Relaxed point defects in HfGe2O6 (P42/mnm)

Each is one defect in a periodic cell, named by the atoms that it adds and removes. Nearby atoms may have rearranged, and its site needn't be the most stable one. Unless it was free, the lattice is the bulk crystal's, which may come from another functional.

O in place of one Hf atom (Ge20Hf9O61, charge -3, atomic moments summing to 0.9 μB), loosely relaxed in r2SCAN:
90
Lattice="4.5692 0 -8.9561 9.1384 4.5692 0 4.5692 -9.1384 0" pbc="T T T"
O 7.762 -1.537 -8.95
O 7.546 -5.783 -8.859
Hf 13.725 -4.554 -8.94
Hf 9.126 -4.519 -8.904
O 10.621 -3.102 -8.944
O 15.108 -3.041 -8.935
O 12.283 -1.408 -8.94
Hf 13.551 0.277 -8.921
O 15.216 1.381 -8.941
Ge 11.387 -6.9 -7.524
Ge 6.807 -2.226 -7.461
Ge 11.434 2.299 -7.495
O 8.123 -8.128 -7.387
O 10.053 -5.475 -7.358
O 14.663 -5.473 -7.388
O 12.778 -3.651 -7.364
Ge 11.447 -2.254 -7.448
Ge 15.994 -2.263 -7.432
O 5.537 -0.968 -7.365
O 10.095 -0.923 -7.398
O 14.577 -0.922 -7.384
O 8.232 0.893 -7.358
O 8.244 -3.602 -7.316
O 12.737 0.857 -7.215
Ge 4.542 0.02 -6.251
O 12.361 -5.948 -6.076
O 5.917 1.374 -6.11
O 10.495 1.355 -6.067
O 12.349 3.198 -6.103
O 7.749 -5.869 -5.976
Ge 13.695 -4.58 -5.95
O 5.96 -3.279 -6.029
O 10.524 -3.215 -6.038
O 14.998 -3.19 -6.005
O 7.837 -1.389 -6.041
O 12.361 -1.42 -5.994
Ge 9.176 -0.034 -5.99
Ge 9.13 -4.551 -5.939
Ge 13.759 -0.09 -5.938
O 8.324 -8.334 -4.533
Hf 6.827 -2.274 -4.5
O 9.997 -0.885 -4.488
O 5.452 -0.819 -4.51
O 8.302 0.79 -4.519
O 12.938 0.8 -4.468
Hf 6.836 2.232 -4.522
Hf 11.514 2.235 -4.513
O 10.044 3.679 -4.537
Hf 6.887 -6.93 -4.444
O 5.413 -5.469 -4.418
O 10.012 -5.377 -4.443
O 12.884 -3.834 -4.404
O 8.343 -3.713 -4.427
Hf 11.456 -2.381 -4.414
Ge 4.603 -0.027 -3.056
Ge 4.602 -4.581 -2.958
Ge 9.134 -4.576 -2.952
O 3.304 -1.416 -2.955
Ge 9.144 -0.018 -3.035
O 10.539 1.286 -2.972
O 7.838 3.06 -2.958
O 5.899 -7.824 -2.874
O 7.78 -5.949 -2.868
Ge 13.903 -4.83 -2.943
O 5.955 -3.216 -2.881
O 7.804 -1.401 -2.911
O 12.282 -1.282 -2.875
O 5.908 1.37 -2.912
O 10.508 -3.16 -2.784
O 8.157 0.85 -1.698
O 10.105 -5.486 -1.565
O 12.668 -4.214 -1.643
O 3.672 -3.637 -1.587
O 8.218 -3.644 -1.563
O 5.523 -0.917 -1.581
O 3.649 0.881 -1.649
O 10.203 3.51 -1.622
O 5.488 -5.478 -1.546
Ge 2.31 -2.312 -1.497
Ge 6.875 -2.248 -1.481
O 9.951 -0.813 -1.524
Ge 6.878 2.27 -1.496
Ge 6.803 -6.912 -1.446
Ge 11.251 -2.038 -1.378
O 12.921 -2.982 -1.306
O 6.073 -7.725 -0.003
O 7.732 -5.999 -0.003
Hf 4.492 0.013 -0.032
O 5.942 1.437 -0.008
O 7.88 2.759 -0.014

O in place of one Ge atom (Ge19Hf10O61, charge -2), loosely relaxed in r2SCAN:
90
Lattice="4.5692 0 -8.9561 9.1384 4.5692 0 4.5692 -9.1384 0" pbc="T T T"
O 10.627 -7.694 -8.951
Hf 13.742 -4.555 -8.95
Hf 9.123 -0.027 -8.953
O 10.586 -3.121 -8.943
O 7.642 -1.455 -8.915
O 12.275 -1.473 -8.948
Hf 9.049 -8.983 -8.819
O 8.011 -7.991 -7.616
O 5.356 -1.294 -7.592
Ge 11.382 2.215 -7.551
Ge 11.469 -6.8 -7.459
Ge 6.929 -2.42 -7.45
Ge 11.428 -2.299 -7.458
Ge 15.913 -2.185 -7.494
O 10.064 -5.456 -7.38
O 14.661 -5.494 -7.369
O 8.269 -3.657 -7.36
O 12.775 -3.653 -7.374
O 10.083 -0.921 -7.357
O 14.593 -0.884 -7.357
O 12.776 0.89 -7.416
O 8.331 0.985 -7.372
O 4.625 -0.762 -6.464
O 6.035 1.391 -6.206
O 12.484 3.099 -6.215
O 10.509 -3.216 -6.052
O 15.008 -3.178 -6.079
O 12.344 -1.36 -6.055
O 7.734 -1.332 -6.114
O 7.734 -5.873 -6.047
O 12.377 -5.89 -6.013
O 5.951 -3.243 -6.041
Ge 9.16 0.026 -5.979
O 10.568 1.404 -6.027
Ge 9.136 -4.591 -5.947
Ge 13.698 -4.562 -5.942
Ge 13.706 -0.006 -5.948
Hf 6.701 2.142 -4.563
Hf 6.912 -6.963 -4.499
O 5.385 -5.434 -4.469
O 9.948 -5.427 -4.467
O 8.331 -3.693 -4.473
Hf 11.426 -2.301 -4.472
Hf 6.819 -2.193 -4.468
O 9.975 -0.829 -4.509
O 8.289 0.821 -4.497
O 12.9 0.873 -4.48
O 10.045 3.788 -4.477
O 12.884 -3.723 -4.444
Hf 11.527 2.396 -4.449
O 8.26 -8.29 -4.274
O 5.474 -0.905 -4.154
O 12.342 -5.926 -2.966
Ge 4.601 -4.57 -2.996
Ge 9.096 -4.561 -2.988
Ge 9.145 0.026 -3.021
O 10.518 1.4 -2.967
O 5.894 -7.77 -2.86
O 7.744 -5.908 -2.886
Ge 13.698 -4.589 -2.941
O 5.987 -3.27 -2.882
O 10.487 -3.196 -2.9
O 7.829 -1.372 -2.862
O 12.345 -1.342 -2.91
Ge 4.57 0.026 -2.95
O 3.179 -1.343 -2.797
O 5.95 1.378 -2.836
O 10.064 -0.871 -1.656
O 5.48 -5.52 -1.567
O 10.063 -5.462 -1.593
O 8.205 -3.655 -1.567
O 3.672 -3.618 -1.607
O 8.254 0.965 -1.595
Ge 6.854 -6.865 -1.498
O 12.747 -3.631 -1.547
Ge 2.235 -2.273 -1.477
Ge 6.856 -2.296 -1.495
Ge 11.4 -2.247 -1.51
O 5.507 -0.957 -1.496
O 3.647 0.94 -1.515
Ge 6.893 2.34 -1.541
O 10.002 3.638 -1.526
O 2.998 -5.859 -0.06
O 10.432 -2.966 -0.06
O 6.024 1.425 -0.057
O 7.69 -5.981 -0.003
Hf 4.576 -4.583 -0.029
Hf 9.135 -0.027 -0.042
O 10.667 1.336 -0.02
O 7.647 3.154 -0.022

O in place of one Ge atom (Ge19Hf10O61, charge -4), loosely relaxed in r2SCAN:
90
Lattice="4.5692 0 -8.9561 9.1384 4.5692 0 4.5692 -9.1384 0" pbc="T T T"
O 15.146 1.43 -8.951
O 10.517 -7.554 -8.932
O 12.247 -5.947 -8.944
Hf 13.731 -4.527 -8.928
O 10.658 -3.122 -8.935
O 12.29 -1.462 -8.948
Hf 8.791 -0.148 -8.859
Hf 4.638 -0.052 -8.631
O 6.551 -0.675 -8.097
O 8.048 -8.05 -7.605
Ge 11.322 2.151 -7.558
Ge 11.366 -6.709 -7.463
Ge 6.947 -2.304 -7.456
Ge 15.994 -2.214 -7.481
O 14.609 -5.482 -7.364
O 10.008 -5.364 -7.415
O 12.776 -3.611 -7.353
Ge 11.428 -2.253 -7.441
O 10.088 -0.879 -7.367
O 12.761 0.838 -7.431
O 14.641 -0.887 -7.329
O 8.361 1.065 -7.304
O 8.161 -3.714 -7.228
O 4.58 -1.148 -6.874
O 12.402 3.156 -6.347
O 10.568 -7.645 -6.158
O 5.939 -3.175 -6.084
O 10.48 -3.187 -6.053
O 15.009 -3.185 -6.063
O 7.773 -5.961 -5.984
O 12.34 -5.83 -6.008
O 7.862 -1.35 -5.995
O 12.351 -1.358 -6.024
Ge 13.697 0.028 -5.967
O 10.59 1.434 -5.968
Ge 9.114 -4.615 -5.922
Ge 13.695 -4.557 -5.926
Ge 9.214 0.082 -5.946
Hf 6.874 -7.014 -4.461
O 5.413 -5.403 -4.492
Hf 11.39 -2.325 -4.457
Hf 6.783 -2.182 -4.48
O 10.014 -0.794 -4.473
O 8.292 0.842 -4.472
O 12.91 0.91 -4.504
Hf 6.757 2.197 -4.538
Hf 11.697 2.612 -4.51
O 9.956 -5.404 -4.437
O 8.291 -3.718 -4.438
O 12.864 -3.745 -4.417
O 10.036 3.796 -4.443
O 5.342 -0.955 -4.186
O 3.482 0.618 -4.201
Ge 4.607 -4.607 -3.018
Ge 9.077 -4.556 -2.96
Ge 9.179 0.072 -3.008
O 10.497 1.456 -3.024
O 7.739 -5.944 -2.877
O 12.318 -5.945 -2.912
Ge 13.661 -4.59 -2.863
O 5.953 -3.22 -2.858
O 10.487 -3.205 -2.867
O 12.403 -1.45 -2.928
O 7.802 -1.337 -2.881
Ge 4.572 0.003 -2.876
O 5.883 1.385 -2.867
O 5.813 -7.705 -2.817
O 3.211 -1.412 -2.715
O 3.531 -3.792 -1.771
O 10.112 -0.854 -1.67
O 10.03 -5.469 -1.57
O 8.195 -3.631 -1.566
O 8.235 0.929 -1.573
Ge 6.758 -6.79 -1.454
O 5.457 -5.406 -1.52
O 12.754 -3.698 -1.453
Ge 2.196 -2.371 -1.528
Ge 11.498 -2.296 -1.477
Ge 6.838 -2.236 -1.497
O 3.552 0.906 -1.47
Ge 6.834 2.282 -1.49
O 10.029 3.629 -1.518
O 5.5 -0.873 -1.443
O 3.599 -2.12 -0.086
O 3.026 -5.833 -0.032
Hf 4.426 -4.281 -0.035
O 10.444 -2.939 -0.046
Hf 9.19 -0.076 -0.034
O 5.906 1.381 -0.044
O 7.633 3.081 -0.02

O in place of one Ge atom (Ge19Hf10O61, charge -6), loosely relaxed in r2SCAN:
90
Lattice="4.5692 0 -8.9561 9.1384 4.5692 0 4.5692 -9.1384 0" pbc="T T T"
O 12.319 -1.404 -8.95
O 12.039 3.225 -8.951
O 10.543 -7.673 -8.916
O 12.211 -5.956 -8.93
Hf 13.76 -4.585 -8.921
O 10.54 -3.057 -8.943
Hf 9.044 -0.001 -8.881
Hf 13.9 0.214 -8.935
Hf 4.64 -0.21 -8.538
O 14.264 2.18 -8.469
O 8.076 -8.165 -7.505
Ge 11.312 -6.707 -7.464
O 9.969 -5.31 -7.453
Ge 16.014 -2.299 -7.475
Ge 6.688 -2.21 -7.458
Ge 11.447 -2.244 -7.488
Ge 11.361 2.194 -7.454
O 12.769 -3.624 -7.382
O 10.101 -0.879 -7.352
O 14.659 -0.897 -7.361
O 14.548 -5.507 -7.314
O 8.141 -3.538 -7.261
O 12.618 0.719 -7.348
O 8.243 0.991 -7.322
O 5.942 -0.619 -7.14
O 12.318 3.091 -6.229
O 10.483 -7.499 -6.11
O 7.761 -5.897 -6.042
O 12.315 -5.819 -5.997
Ge 9.11 -4.515 -5.962
O 5.877 -3.2 -6.004
O 10.502 -3.165 -6.036
O 15.014 -3.19 -6.039
O 12.381 -1.417 -6.02
Ge 13.683 -0.015 -5.965
O 10.459 1.38 -5.964
Ge 13.678 -4.554 -5.904
O 7.959 -1.357 -5.922
Ge 9.144 0.051 -5.915
Hf 6.924 -6.935 -4.481
Hf 11.295 -6.909 -4.498
O 5.413 -5.426 -4.482
O 8.284 -3.685 -4.457
Hf 6.785 -2.136 -4.504
O 12.892 0.843 -4.486
Hf 11.613 2.472 -4.542
O 9.917 -5.376 -4.445
O 12.87 -3.706 -4.404
Hf 11.412 -2.27 -4.436
O 10.02 -0.781 -4.427
O 8.266 0.853 -4.425
O 10.013 3.795 -4.427
O 8.295 -8.203 -4.193
O 5.318 -0.96 -4.176
Ge 4.705 -4.555 -3.012
Ge 9.045 -4.532 -2.973
Ge 9.163 0.031 -2.957
O 10.512 1.4 -2.975
O 7.673 -5.859 -2.85
O 12.318 -5.903 -2.904
Ge 13.678 -4.554 -2.858
O 6.123 -3.261 -2.898
O 10.486 -3.221 -2.889
O 7.779 -1.307 -2.87
O 12.357 -1.343 -2.875
Ge 4.555 0.025 -2.895
O 5.876 -7.722 -2.846
O 3.113 -1.259 -2.811
O 5.949 1.37 -2.809
O 3.888 -3.458 -1.836
O 9.988 -5.49 -1.607
O 10.011 -0.965 -1.604
O 8.249 0.98 -1.554
O 5.43 -5.438 -1.498
O 12.763 -3.671 -1.491
O 8.235 -3.611 -1.523
Ge 2.227 -2.304 -1.539
Ge 11.459 -2.318 -1.479
Ge 6.886 -2.239 -1.462
O 5.474 -0.908 -1.477
O 3.61 0.984 -1.466
Ge 6.864 2.332 -1.488
O 10.023 3.657 -1.511
Ge 6.743 -6.816 -1.439
O 2.159 -3.762 -0.354
Hf 4.239 -4.335 -0.058
O 3.136 -6.035 -0.016
O 10.501 -3.05 -0.017
O 3.109 -1.536 -0.023
O 5.969 1.431 -0.002

O in place of one Ge atom (Ge19Hf10O61, charge -1, atomic moments summing to 0.9 μB), loosely relaxed in r2SCAN:
90
Lattice="4.5692 0 -8.9561 9.1384 4.5692 0 4.5692 -9.1384 0" pbc="T T T"
O 12.258 -1.459 -8.954
O 15.185 1.396 -8.95
Hf 9.062 -8.988 -8.882
O 10.578 -3.114 -8.948
O 7.615 -1.422 -8.898
Hf 9.133 -0.029 -8.948
O 8.032 -8.036 -7.637
Ge 11.387 2.215 -7.559
Ge 11.475 -6.806 -7.463
Ge 11.429 -2.302 -7.46
Ge 15.926 -2.206 -7.498
O 10.072 -5.458 -7.389
O 14.681 -5.496 -7.382
O 8.259 -3.656 -7.368
O 12.784 -3.647 -7.381
Ge 6.921 -2.408 -7.448
O 5.319 -1.167 -7.432
O 10.078 -0.926 -7.352
O 14.602 -0.888 -7.364
O 12.783 0.91 -7.398
O 8.331 0.979 -7.375
O 4.59 -0.713 -6.281
O 6.045 1.401 -6.194
O 12.467 3.145 -6.158
O 7.751 -5.894 -6.063
O 10.507 -3.218 -6.057
O 15.033 -3.188 -6.085
O 12.343 -1.36 -6.059
O 7.731 -1.34 -6.101
O 12.391 -5.887 -6.028
Ge 9.148 -4.603 -5.965
Ge 13.709 -4.562 -5.954
O 5.949 -3.236 -6.047
Ge 9.163 0.029 -5.978
Ge 13.707 -0.019 -5.951
O 10.572 1.406 -6.041
Hf 6.725 2.169 -4.566
Hf 6.916 -6.959 -4.503
O 5.397 -5.43 -4.472
O 9.954 -5.422 -4.473
O 8.331 -3.718 -4.482
O 12.894 -3.718 -4.458
Hf 6.88 -2.266 -4.478
Hf 11.43 -2.304 -4.477
O 9.969 -0.834 -4.505
O 8.297 0.825 -4.498
O 12.899 0.869 -4.484
O 10.042 3.782 -4.484
Hf 11.477 2.348 -4.419
O 8.298 -8.296 -4.298
O 5.424 -0.95 -4.189
O 12.346 -5.926 -2.966
Ge 4.589 -4.574 -2.998
Ge 9.116 -4.573 -2.987
Ge 13.698 -4.586 -2.963
Ge 9.138 0.02 -3.017
O 5.912 -7.774 -2.87
O 7.757 -5.914 -2.892
O 5.969 -3.251 -2.891
O 10.48 -3.196 -2.908
O 7.791 -1.362 -2.882
O 12.334 -1.332 -2.912
Ge 4.547 0.043 -2.929
O 5.955 1.358 -2.857
O 10.508 1.384 -2.937
O 3.171 -1.337 -2.806
O 5.481 -5.51 -1.582
O 10.072 -5.475 -1.593
O 8.206 -3.651 -1.579
O 3.657 -3.61 -1.591
O 12.746 -3.623 -1.578
O 10.048 -0.88 -1.644
O 8.246 0.951 -1.604
Ge 6.856 -6.857 -1.5
Ge 2.239 -2.263 -1.466
Ge 6.852 -2.301 -1.49
Ge 11.392 -2.245 -1.514
O 5.492 -0.958 -1.537
O 3.65 0.947 -1.507
Ge 6.898 2.328 -1.547
O 10.005 3.64 -1.544
O 3.012 -5.881 -0.057
O 10.449 -2.982 -0.061
O 6.034 1.414 -0.062
O 6.06 -7.69 -0.001
O 7.69 -5.979 -0.007
Hf 4.578 -4.589 -0.03
Hf 9.171 -4.555 0.001
Hf 9.124 -0.019 -0.032
O 7.678 3.127 -0.023

O in place of one Ge atom (Ge19Hf10O61, charge -3, atomic moments summing to 0.9 μB), loosely relaxed in r2SCAN:
90
Lattice="4.5692 0 -8.9561 9.1384 4.5692 0 4.5692 -9.1384 0" pbc="T T T"
O 10.558 -7.637 -8.952
O 12.277 -1.479 -8.951
Hf 13.701 -4.533 -8.942
Hf 9.139 -0.033 -8.944
O 12.259 3.113 -8.944
Hf 9.026 -9.018 -8.782
O 5.866 -0.996 -7.742
O 7.977 -8.003 -7.586
Ge 11.461 -6.805 -7.455
Ge 7.023 -2.45 -7.494
Ge 11.418 -2.297 -7.457
Ge 15.9 -2.189 -7.489
Ge 11.348 2.243 -7.464
O 14.563 -5.496 -7.389
O 10.073 -5.447 -7.37
O 8.284 -3.719 -7.371
O 12.74 -3.648 -7.36
O 10.091 -0.937 -7.367
O 14.602 -0.875 -7.363
O 8.247 0.924 -7.388
O 12.763 0.88 -7.387
O 5.026 -0.629 -6.719
O 10.583 -7.682 -6.164
O 12.201 3.121 -6.166
O 5.942 -3.182 -6.111
O 14.974 -3.177 -6.063
O 7.829 -1.396 -6.094
O 7.739 -5.886 -6.038
O 12.37 -5.902 -6.001
O 10.488 -3.213 -6.046
O 12.348 -1.368 -6.048
Ge 9.148 0.002 -5.963
Ge 13.701 0.012 -5.957
O 10.453 1.33 -6.017
Ge 9.138 -4.606 -5.932
Ge 13.682 -4.572 -5.93
Hf 6.899 -6.966 -4.501
O 5.401 -5.401 -4.483
O 8.302 -3.719 -4.47
Hf 11.418 -2.302 -4.471
Hf 6.797 -2.187 -4.493
O 9.973 -0.843 -4.478
O 8.251 0.781 -4.475
O 12.891 0.873 -4.492
Hf 6.72 2.149 -4.517
Hf 11.516 2.421 -4.513
O 9.957 -5.421 -4.45
O 12.858 -3.735 -4.427
O 9.997 3.783 -4.445
O 8.248 -8.277 -4.242
O 5.499 -0.85 -4.182
Ge 4.586 -4.561 -3.014
Ge 9.088 -4.566 -2.983
Ge 9.153 0.019 -3.004
O 5.876 -7.763 -2.861
O 7.753 -5.926 -2.879
O 12.334 -5.93 -2.924
Ge 13.689 -4.596 -2.914
O 5.958 -3.236 -2.898
O 10.471 -3.198 -2.893
O 7.833 -1.389 -2.874
O 12.347 -1.361 -2.913
Ge 4.564 0.015 -2.946
O 10.485 1.381 -2.948
O 3.201 -1.365 -2.83
O 5.916 1.403 -2.803
O 5.494 -5.508 -1.606
O 10.06 -5.451 -1.559
O 3.663 -3.665 -1.624
O 8.178 -3.66 -1.581
O 10.058 -0.882 -1.622
O 8.217 0.942 -1.586
Ge 6.841 -6.879 -1.497
O 12.733 -3.638 -1.523
Ge 2.244 -2.297 -1.518
Ge 6.854 -2.286 -1.511
Ge 11.395 -2.254 -1.505
O 5.537 -0.926 -1.513
O 3.617 0.916 -1.492
Ge 6.878 2.342 -1.498
O 10.028 3.651 -1.517
O 3.016 -5.881 -0.059
Hf 4.606 -4.618 -0.051
O 10.423 -2.97 -0.055
O 7.671 -5.986 -0.005
O 6.017 -3.123 -0.002
O 3.24 -1.587 -0.041
Hf 9.108 0.008 -0.031
O 6.015 1.445 -0.009
O 10.651 1.36 -0.024

O in place of one Ge atom (Ge19Hf10O61, charge -5, atomic moments summing to 0.9 μB), loosely relaxed in r2SCAN:
90
Lattice="4.5692 0 -8.9561 9.1384 4.5692 0 4.5692 -9.1384 0" pbc="T T T"
O 10.557 1.437 -8.954
O 10.558 -7.687 -8.926
O 12.206 -5.961 -8.936
Hf 13.731 -4.567 -8.924
O 10.55 -3.064 -8.933
O 7.677 -1.509 -8.94
O 12.323 -1.397 -8.935
Hf 9.069 0.012 -8.9
Hf 13.882 0.215 -8.923
Hf 4.586 -0.128 -8.641
O 14.384 2.284 -8.354
O 8.069 -8.135 -7.543
Ge 11.325 -6.715 -7.468
O 9.971 -5.341 -7.451
Ge 15.99 -2.279 -7.474
Ge 11.444 -2.241 -7.474
O 12.766 -3.624 -7.371
Ge 6.811 -2.176 -7.373
O 14.658 -0.88 -7.357
Ge 11.356 2.215 -7.448
O 14.543 -5.512 -7.336
O 8.162 -3.557 -7.267
O 10.087 -0.888 -7.342
O 12.649 0.759 -7.347
O 8.231 0.967 -7.332
O 5.76 -0.663 -7.079
O 12.29 3.113 -6.215
O 10.519 -7.598 -6.144
O 7.758 -5.895 -6.043
O 12.308 -5.839 -5.999
Ge 9.121 -4.535 -5.959
O 5.916 -3.198 -5.974
O 10.505 -3.178 -6.038
O 15.016 -3.193 -6.049
O 12.376 -1.398 -6.019
O 7.88 -1.346 -5.985
Ge 13.697 0.005 -5.953
O 10.457 1.374 -5.97
Ge 13.677 -4.561 -5.916
Ge 9.15 0.052 -5.925
Hf 6.922 -6.941 -4.484
O 5.411 -5.428 -4.477
O 9.917 -5.407 -4.453
O 8.313 -3.679 -4.456
O 12.899 0.851 -4.479
Hf 6.718 2.195 -4.511
Hf 11.602 2.466 -4.539
O 12.87 -3.709 -4.417
Hf 11.415 -2.274 -4.443
Hf 6.787 -2.154 -4.446
O 9.981 -0.817 -4.445
O 8.258 0.828 -4.433
O 10.005 3.792 -4.438
O 8.31 -8.195 -4.204
O 5.341 -0.946 -4.176
Ge 4.689 -4.565 -3.006
Ge 9.061 -4.544 -2.974
Ge 9.174 0.032 -2.955
O 10.52 1.389 -2.991
O 5.876 -7.731 -2.851
O 7.677 -5.858 -2.854
O 12.308 -5.908 -2.925
Ge 13.676 -4.565 -2.887
O 6.113 -3.27 -2.88
O 10.499 -3.233 -2.888
O 12.345 -1.34 -2.874
Ge 4.558 0.029 -2.904
O 3.119 -1.256 -2.812
O 7.778 -1.295 -2.845
O 5.962 1.36 -2.803
O 3.878 -3.457 -1.819
O 9.996 -5.49 -1.593
O 9.993 -0.977 -1.596
Ge 6.751 -6.817 -1.453
O 5.423 -5.45 -1.496
O 12.771 -3.675 -1.489
O 8.235 -3.607 -1.533
Ge 2.239 -2.297 -1.544
Ge 11.439 -2.311 -1.482
O 5.477 -0.919 -1.477
O 3.618 0.986 -1.475
O 8.285 1.013 -1.538
Ge 6.863 2.339 -1.496
O 10.011 3.638 -1.532
Ge 6.887 -2.238 -1.445
O 2.095 -3.733 -0.379
Hf 4.251 -4.344 -0.06
O 3.11 -6.012 -0.024
O 10.494 -3.046 -0.016
O 7.512 3.205 -0.002

Hf in place of one O atom (Ge20Hf11O59, charge +2), loosely relaxed in r2SCAN:
90
Lattice="4.5692 0 -8.9561 9.1384 4.5692 0 4.5692 -9.1384 0" pbc="T T T"
O 12.212 -6.014 -8.869
Hf 13.687 -4.594 -8.938
O 10.614 -3.151 -8.938
O 8.145 -7.939 -7.556
Ge 15.799 -2.188 -7.557
O 5.469 -1.187 -7.594
Ge 6.886 -2.352 -7.524
Ge 11.477 -2.271 -7.478
Ge 11.387 2.253 -7.477
Ge 11.594 -7.041 -7.402
O 14.666 -5.484 -7.373
O 8.244 -3.578 -7.37
O 12.843 -3.579 -7.381
O 10.072 -0.997 -7.355
O 14.539 -0.878 -7.378
O 8.369 0.863 -7.392
O 12.778 0.952 -7.394
O 9.825 -5.499 -7.283
O 12.455 -5.813 -6.066
O 15.091 -3.19 -6.093
O 7.708 -1.338 -6.07
O 12.335 -1.316 -6.065
O 12.332 3.162 -6.083
Hf 9.238 -7.167 -6.039
O 7.64 -5.878 -6.016
Ge 13.769 -4.511 -5.976
Ge 9.178 -4.33 -5.98
O 5.931 -3.21 -6.049
O 10.598 -3.207 -6.039
Ge 4.81 -0.543 -5.997
Ge 9.188 -0.052 -5.982
Ge 13.661 0.059 -5.974
O 10.517 1.335 -6.044
O 9.95 -5.602 -4.634
O 5.327 -5.386 -4.473
Hf 11.492 -2.227 -4.452
O 9.946 -0.874 -4.48
O 8.302 0.825 -4.525
O 12.874 0.882 -4.465
Hf 11.413 2.296 -4.451
O 8.343 -8.068 -4.38
Hf 6.657 -6.856 -4.389
O 8.385 -3.744 -4.449
O 12.984 -3.638 -4.444
Hf 6.9 -2.327 -4.444
Hf 7.223 2.489 -4.401
O 9.935 3.729 -4.442
O 5.321 -1.047 -4.308
Ge 9.129 -4.615 -2.952
Ge 4.565 -4.525 -2.972
O 10.53 -3.286 -2.951
Ge 9.13 -0.023 -3.001
Ge 4.583 0.074 -2.978
O 6.012 1.391 -3.004
O 7.722 -5.885 -2.889
Ge 13.753 -4.511 -2.93
O 6.002 -3.292 -2.879
O 7.778 -1.361 -2.905
O 3.151 -1.27 -2.893
O 12.32 -1.301 -2.87
O 10.489 1.344 -2.912
O 5.973 -7.815 -2.802
O 12.349 -5.8 -2.785
O 5.472 -5.54 -1.563
O 10.017 -5.55 -1.587
O 8.241 -3.65 -1.576
O 3.692 -3.585 -1.605
O 12.793 -3.566 -1.572
O 9.998 -0.955 -1.62
O 5.52 -0.944 -1.636
O 8.21 0.968 -1.629
O 10.02 3.623 -1.558
Ge 2.277 -2.269 -1.508
Ge 6.873 -2.314 -1.493
Ge 11.378 -2.262 -1.514
O 3.733 0.978 -1.544
Ge 6.807 2.257 -1.478
Ge 6.893 -6.862 -1.426
O 10.516 -3.097 -0.061
O 10.678 1.335 -0.064
O 6.071 -7.787 -0.012
O 2.973 -5.881 -0.038
Hf 4.561 -4.589 -0.043
Hf 13.65 -4.551 -0.02
O 3.132 -1.468 -0.03
O 7.667 -1.423 -0.026
Hf 4.637 -0.12 -0.036
Hf 9.107 0.052 -0.049
O 6.032 1.395 -0.008
O 7.622 3.143 -0.005

Hf in place of one O atom (Ge20Hf11O59, charge +4), loosely relaxed in r2SCAN:
90
Lattice="4.5692 0 -8.9561 9.1384 4.5692 0 4.5692 -9.1384 0" pbc="T T T"
O 10.591 -2.964 -8.954
O 12.331 -1.478 -8.95
O 7.877 -1.802 -8.93
Hf 9.349 -0.31 -8.907
Hf 13.642 0.059 -8.92
O 10.542 1.315 -8.942
O 14.841 1.828 -8.933
Hf 13.656 3.981 -8.889
O 8.451 -8.133 -7.595
O 9.775 -5.344 -7.634
Ge 15.983 -2.25 -7.484
O 14.548 -5.566 -7.415
O 12.779 -3.712 -7.376
Ge 11.526 -2.31 -7.422
O 14.671 -0.861 -7.399
O 8.338 0.709 -7.377
Ge 11.271 2.187 -7.426
Ge 11.498 -7.302 -7.327
Ge 6.796 -2.249 -7.335
O 5.644 -0.784 -7.274
O 12.694 0.899 -7.338
O 7.978 -3.678 -7.213
O 10.197 -0.96 -7.24
O 15.094 -3.274 -6.18
O 12.334 3.271 -6.192
O 12.36 -6.016 -6.105
O 10.513 -3.257 -6.117
O 7.77 -6.034 -6.017
Ge 9.1 -4.627 -6.003
Ge 13.711 -4.636 -5.98
O 5.809 -3.154 -6.013
O 7.816 -1.395 -5.997
O 12.439 -1.435 -6.02
O 10.457 1.382 -5.974
Ge 9.191 -0.064 -5.887
Ge 13.688 -0.004 -5.949
Ge 4.558 0.072 -5.933
O 5.901 1.344 -5.811
Hf 6.677 -6.962 -4.508
O 10.111 -5.299 -4.546
O 8.379 -3.688 -4.517
Hf 11.387 -2.346 -4.507
O 5.351 -0.911 -4.516
O 8.293 0.813 -4.481
O 12.814 0.809 -4.477
Hf 11.52 2.385 -4.52
O 8.2 -8.385 -4.432
Hf 11.524 -6.766 -4.421
O 5.385 -5.398 -4.446
O 12.987 -3.668 -4.418
Hf 6.853 -2.328 -4.44
O 10.023 -0.842 -4.407
O 10.051 3.848 -4.427
O 7.934 -5.856 -3.222
Ge 9.224 -4.506 -3.073
Ge 4.483 -4.556 -2.994
Ge 4.65 -0.106 -3.028
Ge 9.128 0.056 -2.991
O 5.909 1.335 -2.959
O 10.37 1.504 -2.977
Ge 13.71 -4.541 -2.915
O 5.899 -3.216 -2.879
O 12.355 -1.451 -2.879
O 3.248 -1.388 -2.87
O 7.839 -1.373 -2.914
O 12.342 -5.843 -2.763
O 10.608 -3.264 -2.814
O 6.099 -7.484 -2.561
Ge 7.675 -6.842 -1.8
O 3.359 -3.669 -1.717
O 5.604 -0.973 -1.655
O 9.895 -5.652 -1.606
O 8.255 -3.655 -1.643
Ge 2.185 -2.261 -1.585
O 10.066 -0.798 -1.558
O 8.154 0.929 -1.584
O 10.208 3.798 -1.591
Ge 6.95 -2.301 -1.539
Ge 11.311 -2.15 -1.492
O 3.828 0.734 -1.526
Ge 6.725 2.163 -1.509
O 5.255 -5.176 -1.428
O 13.096 -3.596 -1.321
O 7.491 -6.005 -0.286
Hf 5.116 -6.681 -0.214
O 3.143 -5.938 -0.032
Hf 9.102 -4.559 -0.021
Hf 4.301 -3.9 0.001
O 10.593 -3.099 -0.032
O 7.44 3.055 -0.007
